Relaxed structures: I41md TaAs(103) on Fm-3m VN(100)

3 cells of TaAs(103) on 10 of VN(100), with [3-1-1] along [010]; the film is strained by +3.6% and +1.0% in the plane and −1.2% along its normal. The learned potential PET-MAD placed the film on the substrate, for up to three pairs of terminations. DFT then relaxed up to 6 Å on each side of the interface, with the rest of the substrate held and the rest of the film rigid, and the same atoms of each slab alone.

The interface (30 As, 60 N, 30 Ta and 60 V atoms), relaxed in r2SCAN+rVV10:
180
Lattice="-5.7975 5.7975 0 -8.6962 -5.7975 0 0 0 38.4" pbc="T T F"
N -8.692 -5.794 7.444
N -11.59 -2.896 7.444
N -8.692 -2.896 7.444
N -5.793 -2.896 7.444
N -11.59 0.003 7.444
N -8.692 0.003 7.444
N -5.793 0.003 7.444
N -2.894 0.003 7.444
N -8.692 2.902 7.444
N -5.793 2.902 7.444
V -10.145 -4.347 7.692
V -7.246 -4.347 7.692
V -13.044 -1.448 7.692
V -10.145 -1.448 7.692
V -7.246 -1.448 7.692
V -4.348 -1.448 7.692
V -10.145 1.45 7.692
V -7.246 1.45 7.692
V -4.348 1.45 7.692
V -7.246 4.349 7.692
V -8.694 -2.902 9.493
V -5.795 -2.902 9.493
V -11.593 -0.004 9.493
V -8.694 -0.004 9.493
V -5.795 -0.004 9.493
V -2.897 -0.004 9.493
V -8.694 2.895 9.493
V -5.795 2.895 9.493
V -2.897 2.895 9.493
V -5.795 5.794 9.493
N -10.142 -4.351 9.604
N -7.243 -4.351 9.604
N -13.04 -1.452 9.604
N -10.142 -1.452 9.604
N -7.243 -1.452 9.604
N -4.344 -1.452 9.604
N -10.142 1.447 9.604
N -7.243 1.447 9.604
N -4.344 1.447 9.604
N -7.243 4.346 9.604
V -7.247 -4.348 11.639
N -8.696 -2.899 11.639
N -5.798 -2.899 11.639
V -10.146 -1.449 11.639
V -7.247 -1.449 11.639
V -4.348 -1.449 11.639
N -11.595 0 11.639
N -8.696 0 11.639
N -5.798 0 11.639
N -2.899 0 11.639
N 0 0 11.639
V -10.146 1.449 11.639
V -7.247 1.449 11.639
V -4.348 1.449 11.639
V -1.449 1.449 11.639
N -8.696 2.899 11.639
N -5.798 2.899 11.639
N -2.899 2.899 11.639
V -7.247 4.348 11.639
V -4.348 4.348 11.639
V -5.805 -3.123 13.597
N -7.121 -1.466 13.633
V -8.697 -0.221 13.615
V -5.56 0.001 13.603
V -3.057 0.044 13.612
V -11.63 0.168 13.602
N -7.24 1.337 13.64
V -8.513 2.897 13.64
V -2.993 2.904 13.587
V -5.976 2.951 13.621
V -5.761 5.732 13.586
N -7.358 -4.34 13.706
V -8.733 -2.707 13.651
N -4.338 -1.554 13.686
N -10.277 -1.437 13.67
N -10.051 1.436 13.732
N -4.398 1.549 13.688
N -1.482 1.48 13.651
N -4.372 4.363 13.718
N -7.282 4.458 13.689
N -8.664 -2.912 15.682
N -5.815 -2.932 15.708
V -7.259 -1.384 15.659
N -11.584 -0.004 15.732
N -8.746 -0.034 15.651
N -5.782 0.037 15.666
N -2.898 -0.001 15.71
N -0.067 0.03 15.713
V -7.319 1.463 15.658
V -1.545 1.54 15.701
N -8.677 2.948 15.717
N -5.789 2.901 15.709
N -3 2.96 15.725
V -7.31 -4.49 15.835
V -10.216 -1.606 15.75
V -4.391 -1.456 15.792
V -4.277 1.518 15.826
V -7.125 4.369 15.828
V -10.095 1.47 15.872
V -13.104 -1.348 15.995
V -8.59 -2.91 17.622
V -5.753 -0.085 17.621
V -8.728 -5.596 17.733
V -11.402 -2.969 17.738
V -5.662 -2.923 17.709
N -7.204 -1.467 17.655
N -10.095 -1.412 17.65
V -3.063 -0.146 17.677
V -11.734 0.107 17.708
V -8.618 0.056 17.651
N -7.244 1.422 17.684
N -1.468 1.458 17.747
V -8.814 2.787 17.717
V -5.955 2.798 17.731
N -7.208 -4.266 17.838
N -4.361 -1.526 17.846
N -4.312 1.432 17.763
N -7.275 4.356 17.768
N -4.416 4.413 18.04
N -10.169 1.336 18.11
As -10.726 -1.809 20.009
As -7.859 0.139 20.077
As -5.138 2.095 20.087
Ta -13.198 -1.209 20.159
Ta -10.277 0.861 20.257
As -8.895 -4.718 20.358
As -5.988 -2.685 20.369
As -3.094 -0.799 20.368
Ta -7.511 2.721 20.603
Ta -8.45 -2.226 21.129
Ta -5.545 -0.212 21.139
Ta -2.676 1.704 21.089
As -12.041 0.194 22.241
As -6.223 4.117 22.323
As -9.207 2.139 22.393
Ta -8.727 -4.948 22.976
Ta -5.87 -3.041 22.971
As -10.181 -2.731 22.995
Ta -2.941 -1.078 22.974
As -7.28 -0.784 23.007
As -4.363 1.168 23.005
Ta -9.777 -0.14 23.585
Ta -6.875 1.81 23.585
Ta -3.96 3.756 23.573
As -7.539 -3.626 24.918
As -4.641 -1.693 24.918
As -1.742 0.239 24.918
Ta -10.019 -2.99 25.545
Ta -7.12 -1.057 25.545
As -11.441 -0.745 25.504
Ta -4.221 0.875 25.545
As -8.542 1.188 25.504
As -5.643 3.12 25.504
Ta -13.925 -0.101 26.127
Ta -11.026 1.831 26.127
Ta -8.128 3.764 26.127
As -8.792 -1.682 27.474
As -5.893 0.25 27.474
As -2.994 2.183 27.474
As -6.934 -4.541 27.984
As -4.035 -2.608 27.984
As -1.136 -0.676 27.984
Ta -11.288 -1.048 28.146
Ta -8.389 0.885 28.146
Ta -5.49 2.817 28.146
Ta -9.424 -3.889 28.858
Ta -6.525 -1.957 28.858
Ta -3.627 -0.024 28.858
As -10.164 0.421 30.188
As -7.265 2.354 30.188
As -4.366 4.286 30.188
Ta -12.631 1.002 30.415
Ta -9.732 2.935 30.415
Ta -6.834 4.867 30.415
Ta -10.609 -2.073 30.653
Ta -7.71 -0.141 30.653
Ta -4.811 1.792 30.653
As -8.108 -2.699 30.997
As -5.209 -0.766 30.997
As -2.311 1.166 30.997

The slab of Fm-3m VN(100) alone (60 N and 60 V atoms), relaxed in r2SCAN+rVV10:
120
Lattice="-5.7975 5.7975 0 -8.6962 -5.7975 0 0 0 24" pbc="T T F"
N -8.692 -5.794 6.758
N -11.59 -2.896 6.758
N -8.692 -2.896 6.758
N -5.793 -2.896 6.758
N -11.59 0.003 6.758
N -8.692 0.003 6.758
N -5.793 0.003 6.758
N -2.894 0.003 6.758
N -8.692 2.902 6.758
N -5.793 2.902 6.758
V -10.145 -4.347 7.006
V -7.246 -4.347 7.006
V -13.044 -1.448 7.006
V -10.145 -1.448 7.006
V -7.246 -1.448 7.006
V -4.348 -1.448 7.006
V -10.145 1.45 7.006
V -7.246 1.45 7.006
V -4.348 1.45 7.006
V -7.246 4.349 7.006
V -8.694 -2.902 8.808
V -5.795 -2.902 8.808
V -11.593 -0.004 8.808
V -8.694 -0.004 8.808
V -5.795 -0.004 8.808
V -2.897 -0.004 8.808
V -8.694 2.895 8.808
V -5.795 2.895 8.808
V -2.897 2.895 8.808
V -5.795 5.794 8.808
N -10.142 -4.351 8.919
N -7.243 -4.351 8.919
N -13.04 -1.452 8.919
N -10.142 -1.452 8.919
N -7.243 -1.452 8.919
N -4.344 -1.452 8.919
N -10.142 1.447 8.919
N -7.243 1.447 8.919
N -4.344 1.447 8.919
N -7.243 4.346 8.919
V -7.247 -4.348 10.954
N -8.696 -2.899 10.954
N -5.798 -2.899 10.954
V -10.146 -1.449 10.954
V -7.247 -1.449 10.954
V -4.348 -1.449 10.954
N -11.595 0 10.954
N -8.696 0 10.954
N -5.798 0 10.954
N -2.899 0 10.954
N 0 0 10.954
V -10.146 1.449 10.954
V -7.247 1.449 10.954
V -4.348 1.449 10.954
V -1.449 1.449 10.954
N -8.696 2.899 10.954
N -5.798 2.899 10.954
N -2.899 2.899 10.954
V -7.247 4.348 10.954
V -4.348 4.348 10.954
V -8.681 -5.574 12.911
V -8.671 -3.132 12.921
V -5.74 -2.782 12.926
V -11.575 -2.731 12.901
V -11.495 -0.104 12.902
V -8.805 -0.056 12.897
V -5.72 -0.084 12.942
V -3.046 -0.036 12.928
V -8.456 2.888 12.917
V -5.986 2.898 12.936
N -7.089 -4.356 12.96
N -10.065 -1.52 13.035
N -7.261 -1.472 13.01
N -4.281 -1.526 13.036
N -7.237 1.316 12.99
N -1.568 1.448 13.016
N -10.11 1.467 12.986
N -4.354 1.509 12.974
N -4.401 4.377 12.999
N -7.22 4.463 12.994
N -8.766 -5.705 14.97
V -7.279 -4.391 14.978
N -8.721 -2.907 15.032
N -5.924 -2.891 15.018
N -11.637 -2.775 15.003
N -2.913 -0.125 15.034
N -11.603 -0.008 15.028
N -8.808 0.012 15.015
N -5.682 -0.042 15.023
V -7.259 1.24 15.04
V -4.171 1.45 15.006
V -10.191 1.596 15.043
N -5.791 2.797 14.992
N -8.585 2.862 14.999
V -7.298 -1.322 15.13
V -1.645 1.47 15.101
V -7.104 4.345 15.071
V -4.501 4.392 15.108
V -4.345 -1.661 15.157
V -10.122 -1.467 15.153
V -11.524 -2.874 16.914
V -8.788 -2.929 16.937
V -5.753 -2.836 16.917
V -11.58 -0.084 16.925
V -8.618 -0.099 16.933
V -5.811 -0.129 16.91
V -2.861 0.05 16.93
V -8.777 2.915 16.914
V -5.751 2.952 16.895
V -5.747 5.703 16.888
N -7.249 -4.385 17.054
N -10.16 1.443 17.128
N -7.226 1.4 17.078
N -4.338 1.436 17.086
N -7.272 -1.536 17.235
N -4.308 -1.429 17.24
N -1.435 1.416 17.204
N -7.234 4.307 17.178
N -4.319 4.319 17.231
N -10.13 -1.445 17.275

The strained slab of I41md TaAs(103) alone (30 As and 30 Ta atoms), relaxed in r2SCAN+rVV10:
60
Lattice="-5.7975 5.7975 0 -8.6962 -5.7975 0 0 0 25.6" pbc="T T F"
As -10.827 -1.78 7.208
As -7.928 0.152 7.208
As -5.029 2.085 7.208
As -8.855 -4.821 7.751
As -5.957 -2.888 7.752
As -3.058 -0.956 7.751
Ta -10.323 0.626 8.051
Ta -7.424 2.558 8.051
Ta -4.526 4.49 8.051
Ta -8.461 -2.234 8.42
Ta -5.562 -0.301 8.42
Ta -2.664 1.631 8.42
As -12.086 0.147 9.837
As -9.187 2.079 9.837
As -6.289 4.012 9.837
As -10.176 -2.785 10.339
As -7.277 -0.853 10.339
As -4.379 1.08 10.339
Ta -8.777 -5.011 10.374
Ta -5.879 -3.078 10.374
Ta -2.98 -1.146 10.374
Ta -9.765 -0.218 10.985
Ta -6.867 1.714 10.985
Ta -3.968 3.646 10.985
As -7.552 -3.704 12.31
As -4.654 -1.772 12.31
As -1.755 0.161 12.31
Ta -10.032 -3.068 12.937
Ta -7.133 -1.136 12.937
As -11.454 -0.823 12.896
Ta -4.235 0.797 12.937
As -8.555 1.109 12.896
As -5.656 3.042 12.896
Ta -13.938 -0.18 13.519
Ta -11.039 1.753 13.519
Ta -8.141 3.685 13.519
As -8.805 -1.761 14.866
As -5.906 0.172 14.866
As -3.008 2.104 14.866
As -6.947 -4.619 15.377
As -4.048 -2.687 15.377
As -1.149 -0.754 15.377
Ta -11.301 -1.126 15.539
Ta -8.402 0.806 15.539
Ta -5.503 2.739 15.539
Ta -9.437 -3.968 16.25
Ta -6.538 -2.035 16.25
Ta -3.64 -0.103 16.25
As -10.177 0.343 17.58
As -7.278 2.275 17.58
As -4.38 4.208 17.58
Ta -12.644 0.924 17.808
Ta -9.745 2.856 17.808
Ta -6.847 4.789 17.808
Ta -10.622 -2.152 18.045
Ta -7.723 -0.219 18.045
Ta -4.824 1.713 18.045
As -8.121 -2.777 18.389
As -5.222 -0.845 18.389
As -2.324 1.088 18.389
